Relaxed surfaces of FeHg3S4 (Pmm2)

Miller indices refer to the conventional cell with roughly a = 4.1 Å, b = 8.2 Å, c = 5.8 Å. A slab's termination, or an adsorbate's site, needn't be the most stable one. Unless it was free, the lattice is the bulk crystal's, which may come from another functional.

A (010) slab (4 Fe, 12 Hg and 16 S atoms), relaxed in r2SCAN with the first 14 atoms held:
32
Lattice="5.7487 0 0 0 8.1624 0 0 0 28.4505" pbc="T T F"
Fe 0.074 0 11.182
S 4.671 2.041 11.182
Fe 0.074 4.081 11.182
S 4.671 6.122 11.182
S 1.44 0 13.064
S 1.44 4.081 13.064
Hg 2.998 2.041 13.157
Hg 2.998 6.122 13.157
Hg 0.204 0 15.294
S 4.364 2.041 15.294
Hg 0.204 4.081 15.294
S 4.364 6.122 15.294
Hg 2.998 2.041 17.431
Hg 2.998 6.122 17.431
S 4.319 2.041 6.843
S 4.319 6.122 6.843
Hg 5.543 0 7.576
Hg 5.543 4.081 7.576
Hg 3.088 2.041 9.038
Hg 3.088 6.122 9.038
S 1.523 0 9.358
S 1.523 4.081 9.358
S 1.417 0 17.549
S 1.417 4.081 17.549
S 4.674 2.041 19.442
S 4.674 6.122 19.442
Fe 0.127 0 19.499
Fe 0.127 4.081 19.499
Hg 2.587 2.041 20.841
Hg 2.587 6.122 20.841
S 1.319 0 21.475
S 1.319 4.081 21.475

A (011) slab (6 Fe, 18 Hg and 24 S atoms), relaxed in r2SCAN with the first 16 atoms held:
48
Lattice="8.1624 0 0 4.0812 10.0339 0 0 0 27.2102" pbc="T T F"
Hg 6.122 9.935 11.782
Hg 10.203 9.935 11.782
S 6.122 7.358 12.022
S 10.203 7.358 12.022
S 4.081 4.372 13.007
S 8.162 4.372 13.007
Fe 4.081 6.698 12.966
Fe 8.162 6.698 12.966
S 2.041 0.87 14.126
S 6.122 0.87 14.126
Hg 2.041 3.405 14.231
Hg 6.122 3.405 14.231
S 4.081 7.458 15.164
S 8.162 7.458 15.164
Hg 4.081 9.993 15.429
Hg 8.162 9.993 15.429
S 2.032 0.373 7.009
S 6.113 0.373 7.01
Hg 2.037 2.466 8.016
Hg 6.118 2.465 8.017
S 4.06 7.534 8.149
S 8.141 7.534 8.148
Fe 4.073 9.793 8.084
Fe 8.153 9.793 8.084
S 2.044 4.267 9.511
S 6.126 4.266 9.511
Hg 6.097 7.101 9.461
Hg 10.178 7.102 9.46
S 4.078 0.649 10.347
S 8.16 0.649 10.347
Hg 4.086 3.206 10.772
Hg 8.168 3.206 10.772
Hg 6.104 6.489 16.419
Hg 10.185 6.489 16.418
S 1.995 3.953 16.756
S 6.076 3.953 16.756
S 3.777 0.99 17.764
S 7.858 0.99 17.764
Fe 4.05 3.308 17.851
Fe 8.131 3.308 17.851
Hg 5.388 9.443 18.494
Hg 9.469 9.444 18.494
S 6.764 7.539 18.88
S 10.846 7.54 18.88
Hg 5.46 5.664 19.659
Hg 9.541 5.664 19.658
S 3.784 4.049 19.99
S 7.866 4.049 19.99

A (100) slab (6 Fe, 18 Hg and 24 S atoms), relaxed in r2SCAN with the first 16 atoms held:
48
Lattice="5.7487 0 0 0 16.4478 0 0 0 24.3431" pbc="T T F"
Fe 0.074 0 11.151
S 1.44 1.882 11.151
Hg 0.204 4.112 11.151
S 1.44 6.342 11.151
Fe 0.074 8.224 11.151
S 1.44 10.106 11.151
Hg 0.204 12.336 11.151
S 1.44 14.566 11.151
S 4.671 0 13.192
Hg 2.998 1.975 13.192
S 4.364 4.112 13.192
Hg 2.998 6.249 13.192
S 4.671 8.224 13.192
Hg 2.998 10.199 13.192
S 4.364 12.336 13.192
Hg 2.998 14.473 13.192
S 1.416 1.906 6.844
S 1.416 6.318 6.844
S 1.416 10.13 6.844
S 1.416 14.542 6.844
Hg 0.407 4.112 7.466
Hg 0.407 12.336 7.466
Fe 0.554 0 7.707
Fe 0.554 8.224 7.707
Hg 2.854 1.963 8.927
Hg 2.854 6.261 8.927
Hg 2.854 10.187 8.927
Hg 2.854 14.485 8.927
S 4.26 4.112 9.124
S 4.26 12.336 9.124
S 4.587 0 9.196
S 4.587 8.224 9.196
Fe 0.055 0 15.239
S 1.42 1.898 15.236
S 1.42 6.326 15.236
Fe 0.055 8.224 15.239
S 1.42 10.122 15.236
S 1.42 14.55 15.236
Hg 0.113 4.112 15.365
Hg 0.113 12.336 15.365
Hg 3.391 2.073 16.768
Hg 3.391 6.151 16.768
Hg 3.391 10.296 16.768
Hg 3.391 14.375 16.768
S 4.692 0 17.24
S 4.692 8.224 17.24
S 4.507 4.112 17.561
S 4.507 12.336 17.561

A (110) slab (8 Fe, 24 Hg and 32 S atoms), relaxed in r2SCAN:
64
Lattice="9.1809 0 0 0 11.4974 0 0 0 28.7632" pbc="T T F"
S 8.599 1.418 7.504
S 1.266 4.401 8.032
Hg 8.533 7.617 7.957
S 1.25 9.964 7.977
Hg 6.361 1.467 8.122
Hg 2.97 5.984 8.359
S 4.2 0.817 8.802
Hg 2.623 2.604 8.898
S 4.68 7.483 8.861
Fe 9.111 11.384 9.069
Fe 9.005 5.511 9.55
Hg 2.835 9.131 9.568
S 7.119 4.27 9.713
S 7.305 10.07 9.722
S 0.94 1.062 10.832
Hg 5.406 5.845 10.778
S 0.911 6.905 11.002
Hg 5.473 11.306 10.998
Hg 8.315 2.756 11.291
S 3.377 4.386 11.58
Hg 8.323 8.732 11.568
S 3.433 10.028 11.868
S 6.434 1.462 12.621
Fe 1.8 5.638 12.641
S 6.437 7.241 12.61
Fe 1.763 11.428 12.642
Hg 4.488 2.924 13.25
S 0.114 4.236 13.337
S 0.093 10.102 13.512
Hg 4.45 8.409 13.6
S 2.822 1.103 14.348
Hg 7.381 5.583 14.323
S 2.605 6.851 14.445
Hg 7.224 11.331 14.471
Hg 0.975 2.66 15.19
S 5.332 4.352 15.28
Hg 0.938 8.673 15.54
S 5.311 9.984 15.455
S 8.171 1.49 16.183
Fe 3.663 5.679 16.151
S 8.172 7.212 16.171
Fe 3.625 11.386 16.152
S 1.992 4.278 16.923
Hg 6.285 2.982 17.223
S 2.048 10.133 17.212
Hg 6.291 8.504 17.503
S 4.518 1.152 17.792
Hg 9.134 5.559 17.793
Hg 0.019 0.094 18.016
S 4.485 6.81 17.961
S 7.302 4.32 19.068
S 7.49 10.016 19.081
Hg 2.595 3.38 19.222
Fe 5.602 11.253 19.243
Fe 5.495 5.634 19.723
S 0.748 1.732 19.931
Hg 2.802 8.351 19.898
S 1.227 6.562 19.992
Hg 2.457 0.232 20.433
Hg 8.247 7.213 20.671
Hg 6.077 1.867 20.827
S 4.178 4.212 20.815
S 4.16 10.147 20.763
S 6.01 7.163 21.289
